Relaxed structures: R-3 NiTiO3(0001) on P-3m1 BaMg2Bi2(0001)

1 cell of NiTiO3(0001) on 1 of BaMg2Bi2(0001), with [2-1-10] along [11-20]; the film is strained by −3.1% and −3.1% in the plane and +2.4% along its normal. The learned potential PET-MAD placed the film on the substrate, for up to three pairs of terminations. DFT then relaxed up to 6 Å on each side of the interface, with the rest of the substrate held and the rest of the film rigid, and the same atoms of each slab alone.

The interface (3 Ba, 6 Bi, 6 Mg, 8 Ni, 24 O and 8 Ti atoms), relaxed in r2SCAN+rVV10:
55
Lattice="4.8605 0 0 -2.4302 4.2093 0 0 0 56" pbc="T T F"
Mg 2.427 1.406 7.188
Bi -0.001 2.807 7.74
Ba 0.003 0.004 10.041
Bi 2.43 1.403 12.244
Mg 0 2.806 13.175
Mg 2.43 1.403 15.19
Bi 0 2.806 16.122
Ba 0 0 18.307
Bi 2.43 1.403 20.492
Mg 0 2.806 21.424
Mg 2.43 1.403 23.438
Bi 0 2.806 24.37
Ba 4.857 0.003 26.54
Bi 2.427 1.407 28.618
Mg 0.024 2.809 30.439
Ni 2.453 1.405 31.086
O 0.693 1.494 31.941
O -1.45 2.887 31.938
O 0.828 4.047 31.94
Ti 0.024 0.002 32.789
Ti 0.023 2.809 33.399
O -0.699 1.321 34.217
O 1.673 2.928 34.217
O -0.905 4.178 34.218
Ni 2.453 1.406 35.24
Ni 0.023 0.003 35.635
O 3.148 0.098 36.644
O 0.972 1.46 36.644
O 3.24 2.661 36.644
Ti 0.022 2.81 37.476
Ti 2.452 1.407 38.076
O -0.765 1.555 38.91
O 1.503 2.757 38.909
O -0.672 4.118 38.908
Ni 0.022 0.004 39.899
Ni 0.023 2.81 40.319
O 3.402 0.057 41.308
O 0.809 1.258 41.308
O 3.148 2.905 41.308
Ti 2.453 1.407 42.14
Ti 0.022 0.003 42.74
O 1.665 0.152 43.574
O 3.933 1.354 43.573
O 1.759 2.715 43.572
Ni 0.022 2.81 44.563
Ni 2.453 1.407 45.047
O 0.726 1.471 46.043
O -1.487 2.872 46.042
O 0.834 4.088 46.042
Ti 0.024 0.003 46.942
Ti 0.024 2.809 47.426
O -0.611 1.351 48.313
O 1.604 2.992 48.314
O -0.923 4.087 48.315
Ni 2.454 1.407 48.801

The strained slab of R-3 NiTiO3(0001) alone (8 Ni, 24 O and 8 Ti atoms), relaxed in r2SCAN+rVV10:
40
Lattice="4.8605 0 0 -2.4302 4.2093 0 0 0 30.72" pbc="T T F"
Ni 2.454 1.406 6.665
O 0.709 1.47 7.198
O -1.48 2.886 7.198
O 0.84 4.073 7.198
Ti 0.023 0.003 8.064
Ti 0.023 2.81 8.571
O -0.694 1.337 9.457
O 1.657 2.925 9.457
O -0.894 4.167 9.458
Ni 2.453 1.407 10.48
Ni 0.023 0.004 10.878
O 3.147 0.1 11.895
O 0.971 1.462 11.895
O 3.239 2.663 11.895
Ti 0.022 2.812 12.727
Ti 2.451 1.408 13.327
O -0.766 1.556 14.161
O 1.502 2.758 14.16
O -0.672 4.119 14.159
Ni 0.022 0.006 15.15
Ni 0.022 2.812 15.569
O 3.401 0.059 16.559
O 0.809 1.26 16.559
O 3.147 2.906 16.559
Ti 2.452 1.409 17.391
Ti 0.021 0.005 17.991
O 1.665 0.153 18.825
O 3.932 1.355 18.824
O 1.758 2.716 18.823
Ni 0.021 2.812 19.814
Ni 2.452 1.409 20.298
O 0.725 1.472 21.294
O -1.488 2.874 21.293
O 0.833 4.09 21.293
Ti 0.023 0.005 22.193
Ti 0.023 2.81 22.677
O -0.612 1.352 23.564
O 1.603 2.993 23.565
O -0.924 4.088 23.566
Ni 2.453 1.409 24.052
